Relaxed surfaces of La8Zr7SrN16 (P1)

Miller indices refer to the conventional cell with roughly a = 7.9 Å, b = 7.9 Å, c = 9.1 Å, alpha = 114.3°, beta = 104.3°, gamma = 70.5°. A slab's termination, or an adsorbate's site, needn't be the most stable one. Unless it was free, the lattice is the bulk crystal's, which may come from another functional.

A (31-2) slab (40 La, 80 N, 5 Sr and 35 Zr atoms), relaxed in r2SCAN with the first 32 atoms held:
160
Lattice="13.7515 0 0 3.4334 14.2023 0 0 0 25.9519" pbc="T T F"
N 4.991 1.671 12.786
N 8.761 1.67 12.757
N 12.04 1.804 12.834
N 5.173 8.871 12.83
N 8.58 8.879 12.828
N 15.435 8.895 12.838
N 1.702 1.796 12.852
Zr 6.89 10.421 12.949
N 5.134 11.93 12.922
La 6.881 3.339 12.978
Zr 10.358 3.35 12.971
Zr 13.741 3.346 12.984
Zr 3.405 3.353 12.991
Sr 3.399 6.919 12.99
La 6.862 6.914 12.991
La 10.325 6.902 12.995
La 13.758 6.87 12.963
N 12.053 8.971 13.031
Zr 3.413 10.431 12.955
Zr 10.291 10.481 12.981
Zr 13.759 10.467 13.004
La 3.413 14.033 13.003
La 6.854 13.998 12.964
La 10.302 13.976 12.957
La 13.777 13.997 12.964
N 1.685 4.886 13.102
N 12.039 4.893 13.107
N 8.594 12.038 13.145
N 12.023 12.043 13.122
N 15.485 12.016 13.133
N 5.014 4.992 13.195
N 8.754 5.018 13.161
Sr 10.29 3.533 7.877
La 13.744 10.632 7.948
La 3.438 14.201 7.861
La 6.882 3.444 7.975
La 3.448 3.488 8.016
La 13.729 3.623 7.982
N 11.987 8.614 8.013
La 3.442 10.447 8.042
La 6.894 10.641 7.968
La 10.286 10.62 8.009
N 5.43 12.585 8.042
N 12.138 5.507 8.094
N 1.721 5.553 8.066
N 5.156 5.591 8.14
N 8.535 5.612 8.092
N 15.206 12.583 8.064
N 8.637 12.667 8.066
N 11.975 12.668 8.131
N 8.541 1.536 8.233
N 5.176 1.558 8.23
N 1.884 1.664 8.228
Zr 13.794 7.079 8.245
N 5.14 8.664 8.22
N 8.582 8.67 8.233
N 15.512 8.672 8.207
Zr 10.232 0.01 8.298
N 11.921 1.634 8.257
Zr 3.464 7.074 8.318
Zr 6.843 7.098 8.316
Zr 10.218 7.117 8.252
Zr 6.969 14.186 8.302
Zr 10.299 14.167 8.337
N 10.157 7.132 10.294
N 13.905 7.128 10.294
N 3.42 0.129 10.362
N 6.878 0.097 10.391
N 10.308 0.118 10.351
N 13.771 0.197 10.391
N 6.868 3.197 10.356
N 3.456 7.206 10.366
N 6.839 7.225 10.377
Zr 1.677 1.699 10.499
Zr 5.123 1.714 10.538
Zr 8.646 1.724 10.524
Zr 12.065 1.719 10.461
N 13.743 3.258 10.526
La 12.005 5.174 10.545
La 12.036 8.798 10.546
Zr 8.561 8.851 10.548
La 5.119 12.317 10.505
La 15.516 12.352 10.542
N 3.456 3.246 10.572
N 10.303 3.254 10.631
La 1.738 5.176 10.578
La 5.151 5.185 10.603
La 8.582 5.181 10.56
Zr 5.163 8.815 10.578
Zr 15.482 8.839 10.557
N 3.445 10.319 10.558
N 6.837 10.327 10.564
N 10.149 10.423 10.574
N 13.928 10.441 10.566
Sr 8.537 12.317 10.602
La 12.022 12.279 10.591
N 10.323 10.583 15.331
La 1.717 1.51 15.391
La 5.173 1.515 15.387
La 8.591 1.514 15.363
Sr 12 1.525 15.381
N 3.432 3.448 15.392
N 13.759 3.449 15.425
N 10.277 3.454 15.404
Zr 5.121 4.99 15.409
Zr 8.615 4.984 15.423
La 5.158 8.613 15.359
La 8.647 8.602 15.368
La 15.405 8.554 15.417
N 3.253 10.451 15.382
N 7.057 10.464 15.408
N 13.727 10.577 15.418
La 5.154 12.089 15.408
Zr 8.641 12.055 15.43
Zr 12 12.077 15.384
Zr 15.45 12.065 15.401
Zr 1.671 4.989 15.459
Zr 12.062 4.991 15.461
La 12.033 8.596 15.475
N 6.885 3.501 15.586
N 13.735 6.494 15.566
N 3.439 6.603 15.609
N 6.868 6.598 15.575
N 10.328 6.564 15.609
N 10.33 13.673 15.586
N 13.715 13.692 15.566
N 7.012 13.781 15.65
N 17.039 13.755 15.655
Zr 6.878 6.72 17.637
Zr 10.331 13.795 17.646
Zr 13.724 13.84 17.618
N 1.874 5.023 17.701
N 11.861 5.018 17.722
N 5.161 5.142 17.742
N 8.565 5.131 17.736
Zr 3.521 6.712 17.655
Zr 10.241 6.69 17.671
N 15.417 12.234 17.739
N 8.574 12.251 17.718
N 12.066 12.256 17.727
Zr 3.362 13.818 17.693
Zr 6.944 13.817 17.698
N 8.588 1.113 17.814
N 5.191 8.234 17.822
N 8.495 8.204 17.836
N 5.196 1.11 17.876
N 1.667 1.215 17.857
N 12.023 1.15 17.938
La 10.288 3.19 17.946
N 11.805 8.23 17.917
N 15.713 8.315 17.887
La 13.719 10.475 17.926
N 5.189 12.276 17.948
La 13.729 3.046 17.958
La 3.443 3.211 17.95
La 6.868 3.223 17.981
La 3.432 10.277 17.999
La 6.892 10.319 17.973
La 13.738 6.686 18.104
Sr 10.283 10.278 18.112

A (010) slab (16 La, 32 N, 2 Sr and 14 Zr atoms), relaxed in r2SCAN with the first 23 atoms held:
64
Lattice="7.8839 0 0 2.2538 8.8188 0 0 0 29.0576" pbc="T T F"
La 8.061 1.298 12.144
N 5.535 0.627 12.194
Zr 5.642 8.582 12.542
N 3.5 7.846 12.919
N 6.289 6.442 13.031
Sr 8.828 7.178 12.998
Zr 4.128 5.68 13.414
N 4.959 3.548 13.81
La 7.339 4.202 13.844
N 2 5.034 13.805
La 2.64 2.666 14.304
N 3.285 0.279 14.809
La 5.823 1.165 14.754
N 8.196 1.799 14.783
Zr 3.373 8.485 15.184
La 6.574 7.004 15.588
N 9.099 7.739 15.586
N 4.036 6.345 15.665
Zr 1.892 5.582 16.042
N 7.63 4.746 16.399
La 5.097 4.058 16.454
N 2.49 3.439 16.705
Zr 8.249 2.578 16.928
La 5.714 7.131 7.77
N 7.794 7.733 8.003
N 2.929 6.224 8.284
Zr 8.72 5.882 8.522
La 3.994 4.228 8.577
N 6.433 5.061 8.653
N 1.329 3.641 8.955
Zr 7.165 2.967 9.346
La 2.433 1.406 9.474
N 5.018 2.088 9.513
Zr 5.687 0.001 9.825
N 7.762 0.884 9.771
N 5.72 7.888 10.207
La 3.207 7.307 10.352
N 8.606 6.511 10.486
Zr 6.324 5.783 10.891
N 4.242 4.985 11.119
N 7.055 3.593 11.319
La 1.761 4.293 11.351
Zr 4.887 2.718 11.695
N 2.763 1.883 11.793
La 3.495 1.109 17.246
N 6.115 1.779 17.284
N 1.032 0.351 17.434
Zr 9.103 8.388 17.715
N 6.836 7.656 18.06
La 4.28 6.889 18.206
N 1.782 6.274 18.39
Zr 7.532 5.341 18.617
N 8.158 3.249 19.053
La 2.809 3.907 19.12
N 5.427 4.564 19.096
Zr 6.043 2.354 19.269
N 3.968 1.649 19.633
N 6.678 0.261 19.926
Zr 6.753 8.377 19.998
Sr 1.309 1.076 20.145
N 4.767 7.609 20.567
N 7.492 6.369 20.662
La 9.658 6.976 20.839
La 5.476 5.592 21.361
